Relaxed structures: Pnma Ca3SiO(001) on P-3m1 ZrSe2(0001)

2 cells of Ca3SiO(001) on 10 of ZrSe2(0001), with [100] along [1-100]; the film is strained by +1.2% and −0.9% in the plane and +0.1% along its normal. The learned potential PET-MAD placed the film on the substrate, for up to three pairs of terminations. DFT then relaxed up to 6 Å on each side of the interface, with the rest of the substrate held and the rest of the film rigid, and the same atoms of each slab alone.

The interface (84 Ca, 28 O, 80 Se, 28 Si and 40 Zr atoms), relaxed in r2SCAN+rVV10:
260
Lattice="0 6.5747 0 -18.9795 0 0 0 0 60.48" pbc="T T F"
Se -17.08 1.095 7.153
Se -13.284 1.095 7.153
Se -9.488 1.095 7.153
Se -5.692 1.095 7.153
Se -1.897 1.095 7.153
Se -15.182 4.383 7.153
Se -11.386 4.383 7.153
Se -7.59 4.383 7.153
Se -3.795 4.383 7.153
Se 0.001 4.383 7.153
Zr -17.087 3.279 8.715
Zr -13.291 3.279 8.715
Zr -9.495 3.279 8.715
Zr -5.699 3.279 8.715
Zr -1.903 3.279 8.715
Zr -15.189 6.566 8.715
Zr -11.393 6.566 8.715
Zr -7.597 6.566 8.715
Zr -3.801 6.566 8.715
Zr -0.005 6.566 8.715
Se -15.185 2.193 10.272
Se -11.389 2.193 10.272
Se -7.593 2.193 10.272
Se -3.797 2.193 10.272
Se -0.002 2.193 10.272
Se -17.083 5.48 10.272
Se -13.287 5.48 10.272
Se -9.491 5.48 10.272
Se -5.695 5.48 10.272
Se -1.899 5.48 10.272
Se -17.081 1.096 13.291
Se -13.286 1.096 13.291
Se -9.49 1.096 13.291
Se -5.694 1.096 13.291
Se -1.898 1.096 13.291
Se -15.184 4.383 13.291
Se -11.388 4.383 13.291
Se -7.592 4.383 13.291
Se -3.796 4.383 13.291
Se 0 4.383 13.291
Zr -15.184 0 14.859
Zr -11.388 0 14.859
Zr -7.592 0 14.859
Zr -3.796 0 14.859
Zr 0 0 14.859
Zr -17.081 3.287 14.859
Zr -13.286 3.287 14.859
Zr -9.49 3.287 14.859
Zr -5.694 3.287 14.859
Zr -1.898 3.287 14.859
Se -15.184 2.192 16.426
Se -11.388 2.192 16.426
Se -7.592 2.192 16.426
Se -3.796 2.192 16.426
Se 0 2.192 16.426
Se -17.081 5.479 16.426
Se -13.286 5.479 16.426
Se -9.49 5.479 16.426
Se -5.694 5.479 16.426
Se -1.898 5.479 16.426
Se -17.081 1.096 19.484
Se -13.286 1.096 19.484
Se -9.49 1.096 19.484
Se -5.694 1.096 19.484
Se -1.898 1.096 19.484
Se -15.184 4.383 19.484
Se -11.388 4.383 19.484
Se -7.592 4.383 19.484
Se -3.796 4.383 19.484
Se 0 4.383 19.484
Zr -15.184 0 21.051
Zr -11.388 0 21.051
Zr -7.592 0 21.051
Zr -3.796 0 21.051
Zr 0 0 21.051
Zr -17.081 3.287 21.051
Zr -13.286 3.287 21.051
Zr -9.49 3.287 21.051
Zr -5.694 3.287 21.051
Zr -1.898 3.287 21.051
Se -15.184 2.192 22.619
Se -11.388 2.192 22.619
Se -7.592 2.192 22.619
Se -3.796 2.192 22.619
Se 0 2.192 22.619
Se -17.081 5.479 22.619
Se -13.286 5.479 22.619
Se -9.49 5.479 22.619
Se -5.694 5.479 22.619
Se -1.898 5.479 22.619
Se -18.962 4.395 25.53
Se -17.059 1.108 25.557
Se -13.225 1.098 25.649
Se -5.719 1.095 25.642
Se -1.887 1.104 25.557
Se -15.136 4.359 25.576
Se -3.809 4.352 25.571
Se -9.475 1.103 25.73
Se -11.348 4.374 25.695
Se -7.601 4.373 25.691
Zr -17.084 3.316 27.082
Zr -1.858 3.313 27.078
Zr -3.78 6.541 27.093
Zr -18.96 6.567 27.092
Zr -15.172 6.551 27.1
Zr -13.287 3.298 27.187
Zr -5.663 3.297 27.183
Zr -9.472 3.304 27.263
Zr -11.374 6.555 27.258
Zr -7.57 6.557 27.253
Se -15.282 2.135 28.732
Se -3.665 2.126 28.721
Se -18.964 2.154 28.748
Se -17.047 5.502 28.747
Se -1.898 5.499 28.749
Se -13.32 5.495 28.835
Se -5.627 5.488 28.829
Se -11.446 2.208 28.934
Se -7.495 2.2 28.929
Se -9.471 5.518 28.904
Ca -18.954 4.339 30.595
Ca -9.456 3.349 30.9
Ca -14.005 3.411 30.893
Ca -4.849 3.452 30.892
Ca -2.206 1.144 31.547
Ca -16.717 1.142 31.595
Ca -11.783 0.909 31.728
Ca -7.085 0.974 31.796
O -14.075 1.357 32.149
O -4.752 1.367 32.15
O -18.951 1.115 32.204
O -9.45 1.325 32.188
Si -16.555 4.318 32.424
Si -2.332 4.318 32.493
Si -7.11 4.377 32.52
Si -11.779 4.369 32.599
Ca -14.213 6.084 33.555
Ca -4.6 6.093 33.568
Ca -9.465 6.067 33.65
Ca -0.015 6.067 33.713
Ca -18.972 2.721 33.798
Ca -14.122 2.704 33.963
Ca -9.49 2.714 33.987
Ca -4.647 2.714 33.96
Ca -16.558 4.535 35.387
Ca -7.052 4.576 35.412
Si -11.804 1.239 35.596
Si -2.32 1.23 35.578
Si -16.556 1.271 35.594
Si -7.069 1.283 35.612
O -18.905 4.531 35.555
O -14.218 4.55 35.551
Ca -2.321 4.538 35.626
Ca -11.823 4.593 35.629
O -9.412 4.551 35.571
O -4.707 4.551 35.553
Ca -18.758 6.247 37.115
Ca -9.268 6.247 37.115
Ca -14.356 6.274 37.091
Ca -4.866 6.274 37.091
Ca -18.757 2.959 37.216
Ca -14.35 2.987 37.24
Ca -9.267 2.959 37.216
Ca -4.86 2.987 37.24
Ca -11.81 1.268 38.601
Ca -2.321 1.268 38.601
O -18.926 1.265 38.829
O -14.181 1.264 38.83
O -9.437 1.265 38.829
O -4.691 1.264 38.83
Si -11.807 4.526 38.834
Si -2.317 4.526 38.834
Si -16.559 4.579 38.823
Si -7.069 4.579 38.823
Ca -16.552 1.261 39.058
Ca -7.062 1.261 39.058
Ca -14.007 6.118 40.42
Ca -9.599 6.144 40.442
Ca -4.517 6.118 40.42
Ca -0.11 6.144 40.442
Ca -9.606 2.857 40.547
Ca -0.116 2.857 40.547
Ca -14.007 2.831 40.57
Ca -4.517 2.831 40.57
Ca -16.554 4.544 41.93
Ca -7.064 4.544 41.93
Si -11.807 1.239 42.152
Si -2.318 1.239 42.152
Si -16.56 1.289 42.162
Si -7.071 1.289 42.162
O -18.926 4.551 42.159
O -14.181 4.552 42.158
O -9.436 4.551 42.159
O -4.692 4.552 42.158
Ca -11.809 4.559 42.387
Ca -2.32 4.559 42.387
Ca -14.356 6.274 43.75
Ca -4.866 6.274 43.75
Ca -18.758 6.247 43.773
Ca -9.268 6.247 43.773
Ca -18.757 2.959 43.875
Ca -14.35 2.987 43.898
Ca -9.267 2.959 43.875
Ca -4.86 2.987 43.898
Ca -11.81 1.268 45.259
Ca -2.321 1.268 45.259
O -18.926 1.265 45.487
O -14.181 1.264 45.488
O -9.437 1.265 45.487
O -4.691 1.264 45.488
Si -11.807 4.526 45.493
Si -2.317 4.526 45.493
Si -16.559 4.579 45.482
Si -7.069 4.579 45.482
Ca -16.552 1.261 45.717
Ca -7.062 1.261 45.717
Ca -14.007 6.118 47.078
Ca -9.599 6.144 47.1
Ca -4.517 6.118 47.078
Ca -0.11 6.144 47.1
Ca -14.007 2.831 47.228
Ca -4.517 2.831 47.228
Ca -9.606 2.857 47.205
Ca -0.116 2.857 47.205
Ca -16.551 4.478 48.644
Ca -7.062 4.478 48.644
Si -16.56 1.331 48.799
Si -11.807 1.268 48.796
Si -7.07 1.331 48.799
Si -2.318 1.268 48.796
O -14.167 4.549 48.784
O -4.678 4.549 48.784
O -18.942 4.552 48.785
O -9.453 4.552 48.785
Ca -11.807 4.557 48.967
Ca -2.317 4.557 48.967
Ca -18.793 6.371 50.246
Ca -14.313 6.378 50.235
Ca -9.303 6.371 50.246
Ca -4.823 6.378 50.235
Ca -18.876 3.055 50.694
Ca -14.226 3.062 50.705
Ca -9.386 3.055 50.694
Ca -4.736 3.062 50.705
Si -16.555 4.691 51.915
Si -7.066 4.691 51.915
Si -11.807 4.654 51.985
Si -2.317 4.654 51.985
O -18.908 1.092 52.134
O -14.211 1.094 52.13
O -9.418 1.092 52.134
O -4.721 1.094 52.13
Ca -11.809 1.315 52.063
Ca -2.319 1.315 52.063
Ca -16.556 1.41 52.247
Ca -7.066 1.41 52.247
Ca -18.928 5.708 53.339
Ca -14.182 5.71 53.335
Ca -9.439 5.708 53.339
Ca -4.692 5.71 53.335

The strained slab of Pnma Ca3SiO(001) alone (84 Ca, 28 O and 28 Si atoms), relaxed in r2SCAN+rVV10:
140
Lattice="0 6.5747 0 -18.9795 0 0 0 0 35.84" pbc="T T F"
Ca -18.918 3.378 6.731
Ca -14.188 3.376 6.735
Ca -9.428 3.378 6.731
Ca -4.698 3.376 6.735
Ca -11.807 1.12 7.876
Ca -2.317 1.121 7.876
O -18.939 1.422 7.95
O -9.449 1.422 7.95
Ca -16.553 1.176 8.013
Ca -7.063 1.176 8.012
O -14.166 1.421 7.953
O -4.677 1.421 7.953
Si -16.553 4.424 8.095
Si -11.807 4.392 8.125
Si -7.064 4.424 8.095
Si -2.318 4.393 8.125
Ca -18.973 6.033 9.38
Ca -14.132 6.028 9.371
Ca -9.483 6.033 9.38
Ca -4.643 6.028 9.371
Ca -14.079 2.704 9.831
Ca -9.536 2.71 9.821
Ca -4.589 2.704 9.831
Ca -0.046 2.71 9.821
Ca -16.551 4.535 11.12
Ca -7.061 4.535 11.12
Si -16.554 1.234 11.265
Si -11.805 1.176 11.266
Si -7.064 1.234 11.265
Si -2.315 1.176 11.266
O -18.907 4.534 11.283
O -14.195 4.538 11.284
O -9.417 4.534 11.283
O -4.705 4.538 11.284
Ca -11.806 4.587 11.434
Ca -2.316 4.587 11.434
Ca -18.752 6.227 12.877
Ca -9.262 6.227 12.877
Ca -14.35 6.254 12.854
Ca -4.861 6.254 12.854
Ca -18.751 2.939 12.979
Ca -9.261 2.939 12.979
Ca -14.344 2.967 13.002
Ca -4.854 2.967 13.002
Ca -11.805 1.248 14.363
Ca -2.315 1.248 14.363
O -18.92 1.244 14.591
O -14.175 1.244 14.592
O -9.431 1.244 14.591
O -4.686 1.244 14.592
Si -11.801 4.506 14.597
Si -2.311 4.506 14.597
Si -16.553 4.558 14.586
Si -7.063 4.558 14.586
Ca -16.546 1.24 14.82
Ca -7.057 1.24 14.82
Ca -14.001 6.098 16.182
Ca -9.593 6.124 16.204
Ca -4.511 6.098 16.182
Ca -0.104 6.124 16.204
Ca -14.001 2.811 16.332
Ca -9.6 2.836 16.309
Ca -4.511 2.811 16.332
Ca -0.111 2.836 16.309
Ca -16.548 4.524 17.692
Ca -7.058 4.524 17.692
Si -11.801 1.218 17.915
Si -2.312 1.218 17.915
Si -16.555 1.269 17.925
Si -7.065 1.269 17.925
O -18.92 4.531 17.921
O -14.175 4.532 17.92
O -9.43 4.531 17.921
O -4.686 4.532 17.92
Ca -11.803 4.538 18.15
Ca -2.314 4.538 18.15
Ca -18.752 6.227 19.536
Ca -9.262 6.227 19.536
Ca -14.35 6.254 19.512
Ca -4.861 6.254 19.512
Ca -18.751 2.939 19.637
Ca -9.261 2.939 19.637
Ca -14.344 2.967 19.66
Ca -4.854 2.967 19.66
Ca -11.805 1.248 21.022
Ca -2.315 1.248 21.022
O -18.92 1.244 21.25
O -9.431 1.244 21.25
Si -16.553 4.558 21.244
Si -7.063 4.558 21.244
O -14.175 1.244 21.25
O -4.686 1.244 21.25
Si -11.801 4.506 21.255
Si -2.311 4.506 21.255
Ca -16.546 1.24 21.479
Ca -7.057 1.24 21.479
Ca -14.001 6.098 22.841
Ca -4.511 6.098 22.841
Ca -9.593 6.124 22.863
Ca -0.104 6.124 22.863
Ca -14.001 2.811 22.991
Ca -9.6 2.836 22.968
Ca -4.511 2.811 22.991
Ca -0.111 2.836 22.968
Ca -16.546 4.458 24.406
Ca -7.056 4.458 24.406
O -18.936 4.532 24.547
O -14.162 4.528 24.546
O -9.447 4.532 24.547
O -4.672 4.528 24.546
Si -11.802 1.247 24.559
Si -2.312 1.247 24.559
Si -16.554 1.311 24.561
Si -7.064 1.311 24.561
Ca -11.801 4.537 24.729
Ca -2.312 4.537 24.729
Ca -18.787 6.351 26.008
Ca -14.307 6.358 25.997
Ca -9.297 6.351 26.008
Ca -4.817 6.358 25.997
Ca -18.87 3.035 26.456
Ca -14.22 3.041 26.468
Ca -9.38 3.035 26.456
Ca -4.73 3.041 26.468
Si -11.801 4.634 27.747
Si -2.311 4.634 27.747
Si -16.55 4.67 27.677
Si -7.06 4.67 27.677
Ca -11.803 1.295 27.825
Ca -2.313 1.295 27.825
O -18.902 1.072 27.896
O -14.205 1.073 27.893
O -9.412 1.072 27.896
O -4.715 1.073 27.893
Ca -16.55 1.389 28.009
Ca -7.06 1.389 28.009
Ca -18.922 5.687 29.101
Ca -14.176 5.689 29.097
Ca -9.433 5.687 29.101
Ca -4.686 5.689 29.097

The interface (84 Ca, 28 O, 80 Se, 28 Si and 40 Zr atoms), relaxed in r2SCAN+rVV10:
260
Lattice="0 6.5747 0 -18.9795 0 0 0 0 60.48" pbc="T T F"
Se -17.08 1.095 7.175
Se -13.284 1.095 7.175
Se -9.488 1.095 7.175
Se -5.692 1.095 7.175
Se -1.897 1.095 7.175
Se -15.182 4.383 7.175
Se -11.386 4.383 7.175
Se -7.59 4.383 7.175
Se -3.795 4.383 7.175
Se 0.001 4.383 7.175
Zr -17.087 3.279 8.738
Zr -13.291 3.279 8.738
Zr -9.495 3.279 8.738
Zr -5.699 3.279 8.738
Zr -1.903 3.279 8.738
Zr -15.189 6.566 8.738
Zr -11.393 6.566 8.738
Zr -7.597 6.566 8.738
Zr -3.801 6.566 8.738
Zr -0.005 6.566 8.738
Se -15.185 2.193 10.295
Se -11.389 2.193 10.295
Se -7.593 2.193 10.295
Se -3.797 2.193 10.295
Se -0.002 2.193 10.295
Se -17.083 5.48 10.295
Se -13.287 5.48 10.295
Se -9.491 5.48 10.295
Se -5.695 5.48 10.295
Se -1.899 5.48 10.295
Se -17.081 1.096 13.314
Se -13.286 1.096 13.314
Se -9.49 1.096 13.314
Se -5.694 1.096 13.314
Se -1.898 1.096 13.314
Se -15.184 4.383 13.314
Se -11.388 4.383 13.314
Se -7.592 4.383 13.314
Se -3.796 4.383 13.314
Se 0 4.383 13.314
Zr -15.184 0 14.881
Zr -11.388 0 14.881
Zr -7.592 0 14.881
Zr -3.796 0 14.881
Zr 0 0 14.881
Zr -17.081 3.287 14.881
Zr -13.286 3.287 14.881
Zr -9.49 3.287 14.881
Zr -5.694 3.287 14.881
Zr -1.898 3.287 14.881
Se -15.184 2.192 16.449
Se -11.388 2.192 16.449
Se -7.592 2.192 16.449
Se -3.796 2.192 16.449
Se 0 2.192 16.449
Se -17.081 5.479 16.449
Se -13.286 5.479 16.449
Se -9.49 5.479 16.449
Se -5.694 5.479 16.449
Se -1.898 5.479 16.449
Se -17.081 1.096 19.506
Se -13.286 1.096 19.506
Se -9.49 1.096 19.506
Se -5.694 1.096 19.506
Se -1.898 1.096 19.506
Se -15.184 4.383 19.506
Se -11.388 4.383 19.506
Se -7.592 4.383 19.506
Se -3.796 4.383 19.506
Se 0 4.383 19.506
Zr -15.184 0 21.074
Zr -11.388 0 21.074
Zr -7.592 0 21.074
Zr -3.796 0 21.074
Zr 0 0 21.074
Zr -17.081 3.287 21.074
Zr -13.286 3.287 21.074
Zr -9.49 3.287 21.074
Zr -5.694 3.287 21.074
Zr -1.898 3.287 21.074
Se -15.184 2.192 22.641
Se -11.388 2.192 22.641
Se -7.592 2.192 22.641
Se -3.796 2.192 22.641
Se 0 2.192 22.641
Se -17.081 5.479 22.641
Se -13.286 5.479 22.641
Se -9.49 5.479 22.641
Se -5.694 5.479 22.641
Se -1.898 5.479 22.641
Se -17.142 1.076 25.619
Se -13.283 1.122 25.618
Se -5.705 1.121 25.616
Se -1.845 1.076 25.618
Se -15.203 4.349 25.601
Se -3.784 4.349 25.599
Se -0.004 4.34 25.639
Se -9.494 1.174 25.676
Se -11.359 4.459 25.668
Se -7.629 4.458 25.667
Zr -13.259 3.319 27.143
Zr -5.727 3.319 27.14
Zr -15.242 6.553 27.102
Zr -3.746 6.554 27.099
Zr -11.404 0.083 27.214
Zr -7.584 0.08 27.212
Zr -17.082 3.263 27.172
Zr -9.494 3.338 27.241
Zr -1.905 3.262 27.17
Zr -0.003 6.494 27.229
Se -15.11 2.143 28.747
Se -3.878 2.143 28.745
Se -17.067 5.437 28.847
Se -1.921 5.438 28.845
Se -13.39 5.547 28.768
Se -5.597 5.546 28.766
Se -0.005 2.148 28.885
Se -11.41 2.244 28.873
Se -7.577 2.242 28.87
Se -9.493 5.588 28.916
Ca -7.309 4.577 30.744
Ca -16.77 3.016 30.849
Ca -2.221 3.028 30.844
Ca -11.675 4.591 30.751
Ca -14.173 0.604 31.498
Ca -4.808 0.604 31.497
Ca -0.009 0.387 31.561
Ca -9.486 0.758 31.588
O -11.841 0.347 32.065
O -7.146 0.354 32.068
O -16.65 0.868 32.06
O -2.345 0.867 32.059
Si -14.222 3.854 32.445
Si -4.766 3.856 32.446
Si -9.491 3.784 32.515
Si -0.006 3.979 32.499
Ca -16.53 5.585 33.536
Ca -2.459 5.588 33.548
Ca -11.91 2.157 33.624
Ca -7.074 2.155 33.633
Ca -11.886 5.543 33.807
Ca -7.098 5.538 33.797
Ca -16.597 2.183 33.886
Ca -2.394 2.188 33.877
Ca -9.493 3.826 35.393
Ca -0.004 3.982 35.375
Si -14.234 0.611 35.518
Si -4.752 0.611 35.519
O -16.626 3.932 35.519
O -11.848 3.887 35.526
O -7.139 3.892 35.528
O -2.362 3.928 35.517
Si -9.496 0.613 35.557
Si -0.006 0.674 35.583
Ca -14.238 3.898 35.568
Ca -4.749 3.899 35.571
Ca -16.784 5.621 37.045
Ca -7.295 5.621 37.045
Ca -11.696 5.594 37.069
Ca -2.206 5.594 37.069
Ca -16.778 2.334 37.193
Ca -11.695 2.306 37.17
Ca -7.288 2.334 37.193
Ca -2.206 2.306 37.17
Ca -14.239 0.615 38.555
Ca -4.749 0.615 38.555
O -16.61 0.611 38.783
O -11.865 0.611 38.783
O -7.12 0.611 38.783
O -2.375 0.611 38.783
Si -14.235 3.873 38.788
Si -9.497 3.925 38.777
Si -4.745 3.873 38.788
Si -0.007 3.925 38.777
Ca -9.491 0.607 39.012
Ca -0.001 0.607 39.012
Ca -16.435 5.465 40.374
Ca -12.027 5.491 40.396
Ca -6.946 5.465 40.374
Ca -2.538 5.491 40.396
Ca -16.435 2.178 40.524
Ca -12.034 2.203 40.501
Ca -6.945 2.178 40.524
Ca -2.545 2.203 40.501
Ca -9.492 3.891 41.884
Ca -0.002 3.891 41.884
Si -14.236 0.585 42.106
Si -9.499 0.636 42.116
Si -4.746 0.585 42.106
Si -0.009 0.636 42.116
O -16.61 3.899 42.112
O -11.864 3.898 42.112
O -7.12 3.899 42.112
O -2.375 3.898 42.112
Ca -14.238 3.905 42.341
Ca -4.748 3.905 42.341
Ca -16.784 5.621 43.703
Ca -11.696 5.594 43.727
Ca -7.295 5.621 43.703
Ca -2.206 5.594 43.727
Ca -11.695 2.306 43.828
Ca -2.206 2.306 43.828
Ca -16.778 2.334 43.852
Ca -7.288 2.334 43.852
Ca -14.239 0.615 45.213
Ca -4.749 0.615 45.213
O -16.61 0.611 45.442
O -11.865 0.611 45.441
O -7.12 0.611 45.442
O -2.375 0.611 45.441
Si -14.235 3.873 45.446
Si -9.497 3.925 45.435
Si -4.745 3.873 45.446
Si -0.007 3.925 45.435
Ca -9.491 0.607 45.67
Ca -0.001 0.607 45.67
Ca -16.435 5.465 47.032
Ca -6.946 5.465 47.032
Ca -12.027 5.491 47.054
Ca -2.538 5.491 47.054
Ca -16.435 2.178 47.182
Ca -12.034 2.203 47.159
Ca -6.945 2.178 47.182
Ca -2.545 2.203 47.159
Ca -9.493 3.897 48.588
Ca -0.003 3.897 48.588
O -16.596 3.905 48.73
O -11.88 3.879 48.736
O -7.106 3.905 48.73
O -2.39 3.879 48.736
Si -18.975 0.626 48.77
Si -14.243 0.592 48.771
Si -9.485 0.626 48.77
Si -4.753 0.592 48.771
Ca -14.233 3.908 48.92
Ca -4.743 3.908 48.92
Ca -11.75 5.654 50.222
Ca -2.26 5.654 50.222
Ca -16.725 2.198 50.279
Ca -7.235 2.198 50.279
Ca -11.801 2.316 50.629
Ca -2.311 2.316 50.629
Ca -16.672 5.526 50.558
Ca -7.183 5.526 50.558
Si -14.248 3.909 51.928
Si -9.49 3.917 51.886
Si -4.758 3.909 51.928
Si -0.001 3.917 51.886
O -11.851 0.323 52.123
O -2.361 0.323 52.123
Ca -14.247 0.609 52.066
Ca -4.758 0.609 52.066
O -16.631 0.923 52.142
O -7.142 0.923 52.142
Ca -18.975 0.606 52.219
Ca -9.486 0.606 52.219
Ca -16.601 2.926 53.317
Ca -7.111 2.926 53.317
Ca -11.883 4.911 53.295
Ca -2.393 4.911 53.295

The strained slab of Pnma Ca3SiO(001) alone (84 Ca, 28 O and 28 Si atoms), relaxed in r2SCAN+rVV10:
140
Lattice="0 6.5747 0 -18.9795 0 0 0 0 35.84" pbc="T T F"
Ca -16.621 2.855 6.733
Ca -2.372 2.858 6.729
Ca -11.853 4.921 6.711
Ca -7.138 4.918 6.706
O -11.875 0.332 7.905
O -7.116 0.331 7.901
Ca -14.226 0.625 7.86
Ca -9.495 0.646 7.938
Ca -4.765 0.625 7.855
O -16.598 0.886 7.933
O -2.395 0.887 7.929
Ca -0.007 0.605 7.98
Si -14.23 3.891 8.115
Si -9.494 3.923 8.103
Si -4.762 3.89 8.116
Si -0.007 3.876 8.095
Ca -11.921 2.295 9.447
Ca -16.541 5.481 9.379
Ca -2.452 5.484 9.387
Ca -7.068 2.286 9.457
Ca -7.051 5.624 9.747
Ca -16.533 2.138 9.818
Ca -2.458 2.143 9.809
Ca -11.934 5.634 9.758
Ca -9.493 3.852 11.128
Ca -0.004 3.955 11.114
Si -14.225 0.613 11.25
Si -9.494 0.643 11.241
Si -4.763 0.612 11.248
Si -0.007 0.637 11.259
O -16.628 3.938 11.286
O -11.846 3.895 11.289
O -7.142 3.898 11.291
O -2.362 3.934 11.285
Ca -14.237 3.91 11.426
Ca -4.75 3.908 11.428
Ca -16.784 5.632 12.853
Ca -11.695 5.605 12.877
Ca -7.294 5.632 12.853
Ca -2.205 5.605 12.877
Ca -16.777 2.344 13.001
Ca -11.694 2.317 12.978
Ca -7.287 2.344 13.001
Ca -2.205 2.317 12.978
Ca -14.238 0.625 14.363
Ca -4.748 0.625 14.363
O -16.609 0.622 14.591
O -11.864 0.622 14.591
O -7.119 0.622 14.591
O -2.374 0.622 14.591
Si -14.234 3.883 14.596
Si -9.496 3.936 14.585
Si -4.744 3.883 14.596
Si -0.007 3.936 14.585
Ca -9.49 0.618 14.82
Ca 0 0.618 14.82
Ca -16.434 5.475 16.182
Ca -12.027 5.501 16.204
Ca -6.945 5.475 16.182
Ca -2.537 5.501 16.204
Ca -16.434 2.188 16.332
Ca -12.034 2.214 16.309
Ca -6.945 2.188 16.332
Ca -2.544 2.214 16.309
Ca -9.491 3.902 17.692
Ca -0.002 3.902 17.692
Si -14.235 0.596 17.914
Si -9.498 0.647 17.924
Si -4.745 0.596 17.914
Si -0.008 0.647 17.924
O -16.609 3.909 17.92
O -11.864 3.909 17.92
O -7.119 3.909 17.92
O -2.374 3.909 17.92
Ca -14.237 3.916 18.149
Ca -4.747 3.916 18.149
Ca -16.784 5.632 19.511
Ca -11.695 5.605 19.535
Ca -7.294 5.632 19.511
Ca -2.205 5.605 19.535
Ca -11.694 2.317 19.636
Ca -2.205 2.317 19.636
Ca -16.777 2.344 19.66
Ca -7.287 2.344 19.66
Ca -14.238 0.625 21.021
Ca -4.748 0.625 21.021
O -16.609 0.622 21.25
O -11.864 0.622 21.249
O -7.119 0.622 21.25
O -2.374 0.622 21.249
Si -9.496 3.936 21.243
Si -0.007 3.936 21.243
Si -14.234 3.883 21.254
Si -4.744 3.883 21.254
Ca -9.49 0.618 21.478
Ca 0 0.618 21.478
Ca -16.434 5.475 22.84
Ca -6.945 5.475 22.84
Ca -12.027 5.501 22.862
Ca -2.537 5.501 22.862
Ca -16.434 2.188 22.99
Ca -12.034 2.214 22.967
Ca -6.945 2.188 22.99
Ca -2.544 2.214 22.967
Ca -9.492 3.907 24.396
Ca -0.002 3.907 24.396
O -16.595 3.916 24.538
O -11.88 3.89 24.544
O -7.105 3.916 24.538
O -2.39 3.89 24.544
Si -18.974 0.637 24.578
Si -14.242 0.603 24.579
Si -9.485 0.637 24.578
Si -4.752 0.603 24.579
Ca -14.232 3.919 24.728
Ca -4.742 3.919 24.728
Ca -11.749 5.665 26.03
Ca -2.259 5.665 26.03
Ca -16.724 2.209 26.088
Ca -7.234 2.209 26.088
Ca -11.8 2.326 26.437
Ca -2.31 2.326 26.437
Ca -16.672 5.537 26.366
Ca -7.182 5.537 26.366
Si -14.247 3.92 27.736
Si -9.49 3.928 27.694
Si -4.757 3.92 27.736
Si 0 3.928 27.694
O -11.85 0.334 27.931
O -2.36 0.334 27.931
Ca -14.246 0.619 27.874
Ca -4.757 0.619 27.874
O -16.631 0.934 27.95
O -7.141 0.934 27.95
Ca -18.975 0.616 28.027
Ca -9.485 0.616 28.027
Ca -16.6 2.936 29.125
Ca -7.11 2.936 29.125
Ca -11.882 4.921 29.103
Ca -2.392 4.921 29.103
